Relaxed structures from a DFT study of Sc in place of Hf at the 180° domain wall on (010) in polar orthorhombic (Pca21) Hf0.5Zr0.5O2

They can include metastable forms and reference structures, such as a clean host or a free molecule. Learned potentials proposed many of the starting structures, and made any amorphous part.

The defect with the wall at one place (Hf27O112ScZr28, charge -1), relaxed in r2SCAN+rVV10:
168
Lattice="5.0629 5.2509 0 -5.0629 5.2509 0 0.001 0.0001 35.2089" pbc="T T T"
O -1.214 1.373 0.22
O -3.761 6.504 0.223
O 1.301 6.504 0.223
O -1.214 6.624 0.22
Hf 0.081 2.803 1.153
Zr -2.452 5.075 1.159
Zr 2.611 5.074 1.159
Hf 0.081 8.054 1.153
O -3.105 3.272 2.108
O 1.957 3.272 2.108
O -0.564 4.556 2.136
O -0.564 9.807 2.136
O -0.551 1.929 2.874
O -3.095 5.902 2.899
O 1.968 5.902 2.899
O -0.551 7.18 2.874
Hf 0.107 0.17 3.86
Hf 0.107 5.421 3.86
Zr -2.424 7.707 3.854
Zr 2.638 7.707 3.854
O -1.147 3.853 4.819
O -3.693 4.021 4.816
O 1.369 4.021 4.817
O -1.147 9.104 4.818
O -1.153 1.226 5.221
O -1.154 6.477 5.221
O -3.7 6.647 5.223
O 1.363 6.647 5.223
Hf 0.104 2.793 6.199
Zr -2.427 5.084 6.207
Zr 2.636 5.084 6.207
Hf 0.104 8.044 6.199
O -3.121 3.291 7.163
O 1.942 3.291 7.163
O -0.579 4.538 7.19
O -0.578 9.79 7.189
O -0.585 1.908 7.883
O -3.128 5.921 7.908
O 1.935 5.922 7.908
O -0.585 7.159 7.882
Hf 0.102 0.166 8.905
Hf 0.102 5.418 8.903
Zr -2.429 7.713 8.899
Zr 2.635 7.714 8.899
O -1.143 3.846 9.858
O -3.689 4.03 9.856
O 1.373 4.03 9.855
O -1.143 9.095 9.856
O -1.159 1.223 10.249
O -1.159 6.473 10.25
O -3.705 6.652 10.253
O 1.357 6.653 10.251
Hf 0.103 2.795 11.248
Hf 0.103 8.043 11.248
Zr -2.426 5.085 11.259
Zr 2.635 5.086 11.256
O -3.125 3.291 12.2
O 1.94 3.29 12.199
O -0.58 4.541 12.23
O -0.58 9.793 12.22
O -0.598 1.905 12.914
O -3.141 5.924 12.945
O 1.921 5.925 12.942
O -0.599 7.155 12.918
Hf 0.088 0.167 13.947
Zr -2.443 7.714 13.948
Zr 2.62 7.714 13.95
Hf 0.094 5.42 13.961
O -1.154 3.849 14.893
O -3.704 4.027 14.887
O 1.367 4.027 14.893
O -1.154 9.101 14.874
O -1.173 1.228 15.28
O 1.34 1.396 15.294
O -1.173 6.486 15.297
O 1.346 6.651 15.292
Hf 0.085 2.787 16.296
Zr -2.444 5.087 16.301
Zr 2.644 5.077 16.308
Hf 0.091 8.065 16.295
O -3.123 3.285 17.228
O 1.923 3.285 17.239
O -0.603 9.787 17.24
O -0.58 4.554 17.25
O -0.625 1.925 17.957
O -3.087 5.924 17.994
O 1.908 5.913 17.998
O -0.581 7.173 17.983
Sc 0.099 0.175 18.96
Hf 0.071 5.421 18.972
Zr -2.458 7.697 18.975
Zr 2.619 7.692 18.972
O -1.179 3.872 19.921
O -3.722 3.984 19.935
O 1.327 4.005 19.925
O -1.203 9.084 19.965
O -1.172 6.477 20.348
O 1.334 6.616 20.35
O -1.188 1.27 20.378
O -3.708 6.638 20.365
Hf 0.079 2.785 21.277
Zr -2.47 5.072 21.271
Zr 2.635 5.077 21.272
Hf 0.085 8.056 21.27
O -3.109 3.272 22.266
O 1.949 3.279 22.267
O -0.574 4.548 22.281
O -0.556 9.806 22.292
O -0.551 1.939 23.046
O -0.56 7.186 23.029
O -3.1 5.887 23.062
O 1.968 5.889 23.058
Hf 0.088 0.177 23.99
Hf 0.086 5.425 23.971
Zr -2.448 7.696 23.969
Zr 2.617 7.694 23.975
O 1.313 3.882 24.944
O -1.201 3.991 24.945
O 1.315 9.132 24.945
O -1.202 9.242 24.946
O -1.171 1.246 25.398
O -1.17 6.497 25.39
O -3.717 6.626 25.392
O 1.344 6.625 25.388
Hf 0.048 2.802 26.297
Zr -2.481 5.074 26.301
Zr 2.578 5.073 26.301
Hf 0.046 8.05 26.297
O -1.828 3.272 27.276
O -4.37 4.551 27.303
O 0.693 4.551 27.305
O -1.83 8.521 27.276
O 0.67 1.933 28.047
O 0.671 7.183 28.046
O -1.848 5.894 28.071
O 3.213 5.893 28.072
Hf 0.018 0.17 29.004
Hf 0.019 5.421 29.006
Zr -2.513 7.701 28.997
Zr 2.55 7.701 28.997
O 1.282 3.858 29.982
O -1.234 4.01 29.979
O 3.829 4.01 29.979
O 1.282 9.108 29.981
O -1.244 1.387 30.398
O -3.791 6.481 30.396
O 1.272 6.481 30.396
O -1.244 6.638 30.398
Hf 0.02 2.795 31.339
Zr -2.511 5.079 31.344
Zr 2.552 5.079 31.345
Hf 0.02 8.046 31.339
O -1.845 3.275 32.306
O -4.389 4.553 32.331
O 0.674 4.553 32.331
O -1.844 8.526 32.306
O 0.682 1.933 33.073
O -1.84 5.893 33.101
O 3.223 5.893 33.101
O 0.682 7.184 33.073
Hf 0.039 0.177 34.047
Hf 0.039 5.428 34.047
Zr -2.491 7.699 34.04
Zr 2.572 7.699 34.04
O -1.182 3.879 34.984
O -3.73 3.998 34.987
O 1.333 3.998 34.987
O -1.182 9.13 34.984
